Relaxed surfaces of Ca3Si2P4 (P21/c)

Miller indices refer to the conventional cell with roughly a = 7.1 Å, b = 17.3 Å, c = 6.9 Å, beta = 111.8°. A slab's termination, or an adsorbate's site, needn't be the most stable one. Unless it was free, the lattice is the bulk crystal's, which may come from another functional.

A (10-1) slab (24 Ca, 32 P and 16 Si atoms), relaxed in r2SCAN:
72
Lattice="7.8656 0 0 0 17.2406 0 0 0 25.4832" pbc="T T F"
P 2.861 14.03 8.08
P 6.729 9.628 8.234
Ca 0.986 11.72 8.197
P 2.776 1.022 8.319
P 6.828 1.075 8.301
P 2.888 9.551 8.295
P 6.698 13.782 8.294
Si 0.886 2.032 8.432
Si 4.639 12.868 8.449
Ca 0.838 16.078 8.443
Ca 4.805 16.177 8.428
Ca 4.865 7.405 8.516
Ca 0.79 7.51 8.498
Si 4.791 10.584 8.488
Ca 4.785 3.2 8.638
P 6.822 5.247 8.564
P 2.749 5.395 8.788
Si 0.82 4.257 9.168
Si 6.748 13.115 10.459
P 4.836 11.9 10.719
Si 2.803 6.392 10.887
Ca 2.843 14.061 11.069
Ca 6.751 9.598 11.178
Ca 2.738 9.67 11.228
P 0.72 12.029 11.198
Ca 2.719 0.998 11.309
Ca 6.774 1.081 11.305
P 0.893 7.457 11.348
P 0.737 16.089 11.305
P 4.811 16.176 11.285
P 0.91 3.406 11.374
P 4.667 7.526 11.373
Ca 6.649 5.44 11.463
P 4.657 3.19 11.674
Si 6.67 15.047 11.733
Si 2.811 4.434 12.119
Si 0.693 12.807 13.365
Si 4.7 2.194 13.751
P 6.713 14.051 13.809
Ca 4.721 11.8 14.02
P 6.703 9.714 14.11
P 2.611 9.783 14.135
P 2.594 13.835 14.11
P 6.559 1.065 14.198
P 2.767 1.151 14.178
Ca 0.785 16.242 14.174
Ca 4.595 16.16 14.178
P 2.785 5.211 14.285
Ca 0.766 7.57 14.255
Ca 4.618 7.643 14.305
Ca 0.661 3.18 14.415
Si 0.701 10.849 14.597
P 6.534 5.341 14.764
Si 4.622 4.125 15.025
Si 2.684 12.983 16.315
P 0.755 11.845 16.695
Ca 6.584 14.041 16.845
P 4.548 11.994 16.92
Ca 2.666 1.162 17.04
Si 6.731 4.372 17.034
Si 6.578 6.656 16.995
Ca 2.714 9.731 16.985
Ca 6.505 9.836 16.967
Ca 6.564 1.063 17.055
Si 2.618 15.208 17.052
P 4.672 3.458 17.189
P 4.641 7.612 17.249
P 0.616 7.69 17.188
P 0.728 16.218 17.164
P 4.542 16.165 17.182
Ca 2.518 5.521 17.286
P 0.643 3.211 17.404

A (141) slab (48 Ca, 64 P and 32 Si atoms), relaxed in r2SCAN with the first 72 atoms held:
144
Lattice="11.6106 0 0 -0.3872 23.3358 0 0 0 25.1655" pbc="T T F"
Si 6.99 4.715 10.415
Si 11.109 7.725 10.445
Si 1.767 16.333 10.469
Si 3.356 19.289 10.559
P 1.671 8.283 10.913
P 4.398 11.256 11.011
Ca 10.095 14.182 11.033
Ca 6.919 17.121 11.025
Ca 4.564 2.43 11.125
P 7.446 2.649 11.143
Ca 10.36 2.572 11.076
Ca 1.837 5.341 11.148
Ca 7.312 11.329 11.082
P 1.403 14.227 11.07
P 3.852 17.138 11.064
P 1.183 19.806 11.072
P 6.706 20.094 11.099
Ca 9.774 20.134 11.113
P 4.165 22.826 11.118
Ca 7.047 23.045 11.135
P 9.966 23.004 11.094
P 1.645 2.471 11.166
P 4.904 5.381 11.162
P 10.428 5.669 11.189
P 7.759 8.337 11.197
Ca 4.691 8.354 11.236
P 10.208 11.248 11.191
Ca 1.516 11.293 11.228
Ca 4.298 14.146 11.179
P 7.213 14.219 11.249
Ca 1.251 22.903 11.184
P 9.939 17.192 11.348
Si 8.255 6.185 11.702
Si 9.844 9.142 11.792
Si 0.501 17.75 11.815
Si 4.621 20.76 11.846
Si 1.281 2.065 13.319
Si 5.401 5.075 13.35
Si 7.669 13.684 13.374
Si 9.258 16.64 13.464
P 7.573 5.633 13.817
P 10.3 8.606 13.916
Ca 4.386 11.532 13.938
Ca 1.211 14.471 13.93
P 1.737 -0.001 14.047
Ca 1.604 8.679 13.986
P 7.305 11.577 13.975
P 9.754 14.489 13.968
P 7.085 17.156 13.976
P 0.998 17.445 14.004
Ca 4.065 17.485 14.017
P 10.067 20.177 14.023
Ca 1.338 20.395 14.04
P 4.257 20.354 13.999
Ca 10.079 23.116 14.03
Ca 4.264 23.258 13.981
Ca 7.739 2.691 14.053
P 10.807 2.731 14.067
P 4.719 3.019 14.094
P 2.05 5.687 14.102
Ca 10.593 5.704 14.141
P 4.499 8.599 14.095
Ca 7.418 8.643 14.132
Ca 10.201 11.497 14.084
Ca 7.153 20.253 14.089
P 7.16 23.157 14.071
P 1.504 11.57 14.154
P 4.231 14.542 14.253
Si 2.546 3.536 14.607
Si 4.136 6.492 14.696
Si 6.403 15.1 14.72
Si 10.523 18.11 14.751
P 7.161 16.864 8.037
P 1.601 5.255 8.059
Si 1.035 7.277 8.12
P 7.442 10.839 8.084
P 10.113 13.89 8.143
P 9.614 19.844 8.109
P 10.318 2.187 8.207
Ca 1.642 2.292 8.245
P 4.458 2.339 8.206
Ca 4.545 5.094 8.18
P 7.378 5.147 8.246
Ca 1.321 14.059 8.195
Ca 4.167 16.865 8.195
Si 7.614 18.909 8.159
Ca 1.054 19.872 8.241
P 6.847 22.481 8.185
Ca 7.298 2.271 8.263
Ca 10.266 5.005 8.302
P 10.575 8.024 8.251
P 4.536 8.326 8.3
P 1.829 11.051 8.262
Ca 7.308 13.808 8.279
P 4.313 13.99 8.254
Ca 10.08 16.616 8.33
P 1.336 16.934 8.328
Si 8.952 21.962 8.332
P 0.933 22.742 8.265
Ca 3.794 22.934 8.313
Ca 7.574 7.978 8.382
Si 5.395 10.366 8.376
Ca 10.357 11.141 8.366
P 4.005 19.839 8.419
Si 2.433 8.981 8.8
Si 10.952 0.184 8.878
Si 3.827 11.956 8.867
Si 6.1 20.481 8.946
Si 11.412 2.345 16.22
Si 2.075 10.87 16.298
Si 6.561 22.641 16.288
Si 3.469 13.844 16.366
P 1.897 2.986 16.747
Si 8.56 0.863 16.833
P 4.566 5.891 16.837
Ca 7.432 6.209 16.835
Ca 7.155 11.684 16.799
Si 0.507 12.459 16.79
Ca 9.939 14.847 16.784
P 4.969 0.083 16.9
Ca 4.848 2.954 16.924
P 1.589 8.835 16.911
Ca 10.205 9.017 16.887
P 4.073 11.775 16.904
P 1.366 14.499 16.866
P 6.938 14.801 16.914
P 10.134 17.679 16.92
Ca 7.247 17.82 16.864
Ca 4.26 20.534 16.92
Ca 10.214 20.554 16.903
Ca 1.721 23.227 16.853
P 10.666 0.344 16.98
Si 9.898 3.916 17.006
Ca 1.735 5.96 16.971
Ca 4.582 8.767 16.97
P 7.399 8.935 17.022
Si 4.867 15.548 17.046
Ca 1.357 17.732 16.986
P 1.444 20.486 16.96
P 7.194 20.639 16.958
P 7.899 2.981 17.057
P 10.352 5.961 17.128
P 10.07 11.987 17.081
P 4.302 17.57 17.106
